Relaxed surfaces of MgZnSe2 (R3m)

Miller indices refer to the conventional cell with roughly a = 4.1 Å, c = 20.3 Å. A slab's termination, or an adsorbate's site, needn't be the most stable one. Unless it was free, the lattice is the bulk crystal's, which may come from another functional.

A (11-20) slab with H added as an adsorbate (1 H, 4 Mg, 8 Se and 4 Zn atoms, net moment 1 μB), relaxed in RPBE with the first 8 atoms held:
17
Lattice="7.2677 0 0 2.4226 6.8654 0 0 0 20.614" pbc="T T F"
Se 4.855 0.965 5.664
Se 2.478 4.255 5.84
Mg 9.468 6.746 6.371
Zn 4.624 3.249 6.457
Mg 3.716 0.104 7.82
Zn 1.328 3.524 7.908
Se 1.288 0.995 8.099
Se 6.164 4.334 8.051
Se 4.948 0.955 10.031
Zn 4.866 3.482 10.114
Se 2.49 4.356 10.058
Mg 0.152 0.141 10.323
H 5.643 4.073 11.55
Zn 1.218 3.322 11.905
Mg 6.03 6.796 11.96
Se 1.323 0.96 12.485
Se 6.738 4.585 13.068

A (11-20) slab with H added as an adsorbate (1 H, 4 Mg, 8 Se and 4 Zn atoms), relaxed in RPBE with the first 8 atoms held:
17
Lattice="7.2677 0 0 2.4226 6.8654 0 0 0 20.614" pbc="T T F"
Se 4.855 0.965 5.664
Se 2.478 4.255 5.84
Mg 9.468 6.746 6.371
Zn 4.624 3.249 6.457
Mg 3.716 0.104 7.82
Zn 1.328 3.524 7.908
Se 1.288 0.995 8.099
Se 6.164 4.334 8.051
Zn 4.819 3.531 10.047
Se 4.899 0.994 10.052
Se 2.459 4.341 10.083
Mg 0.1 0.13 10.317
Mg 5.742 6.828 11.763
Se 6.222 4.294 12.078
Zn 1.741 3.233 12.328
Se 1.139 0.81 12.606
H 5.167 4.056 13.102

A (11-20) slab with H added as an adsorbate (1 H, 4 Mg, 8 Se and 4 Zn atoms, net moment 0.8 μB), relaxed in RPBE with the first 8 atoms held:
17
Lattice="7.2677 0 0 2.4226 6.8654 0 0 0 20.614" pbc="T T F"
Se 4.855 0.965 5.664
Se 2.478 4.255 5.84
Mg 9.468 6.746 6.371
Zn 4.624 3.249 6.457
Mg 3.716 0.104 7.82
Zn 1.328 3.524 7.908
Se 1.288 0.995 8.099
Se 6.164 4.334 8.051
Se 4.91 0.998 10.043
Zn 4.804 3.531 10.041
Se 2.453 4.332 10.092
Mg 0.105 0.115 10.312
Mg 5.751 6.846 11.752
Se 6.261 4.313 12.035
Zn 1.688 3.256 12.363
Se 1.145 0.807 12.586
H 5.304 4.03 13.135

A (11-20) slab with H2O added as an adsorbate (2 H, 4 Mg, 1 O, 8 Se and 4 Zn atoms), relaxed in RPBE with the first 8 atoms held:
19
Lattice="7.2677 0 0 2.4226 6.8654 0 0 0 20.614" pbc="T T F"
Se 4.855 0.965 5.664
Se 2.478 4.255 5.84
Mg 9.468 6.746 6.371
Zn 4.624 3.249 6.457
Mg 3.716 0.104 7.82
Zn 1.328 3.524 7.908
Se 1.288 0.995 8.099
Se 6.164 4.334 8.051
Se 4.92 0.974 10.008
Se 2.519 4.316 10.083
Zn 4.969 3.507 10.181
Mg 0.109 0.095 10.27
Zn 8.229 3.248 11.676
Mg 3.653 0.054 12.099
Se 6.092 4.279 12.278
Se 1.218 0.957 12.46
H 5.914 0.706 13.449
H 5.023 1.947 13.418
O 4.969 0.97 13.503

A (11-20) slab (4 Mg, 8 Se and 4 Zn atoms), relaxed in RPBE with the first 8 atoms held:
16
Lattice="7.2677 0 0 2.4226 6.8654 0 0 0 20.614" pbc="T T F"
Se 4.855 0.965 5.664
Se 2.478 4.255 5.84
Mg 9.468 6.746 6.371
Zn 4.624 3.249 6.457
Mg 3.716 0.104 7.82
Zn 1.328 3.524 7.908
Se 1.288 0.995 8.099
Se 6.164 4.334 8.051
Se 4.924 0.992 10.018
Se 2.532 4.333 10.063
Zn 4.962 3.519 10.206
Mg 0.086 0.103 10.294
Zn 8.26 3.249 11.658
Mg 5.832 6.741 11.741
Se 6.113 4.252 12.273
Se 1.222 0.964 12.451
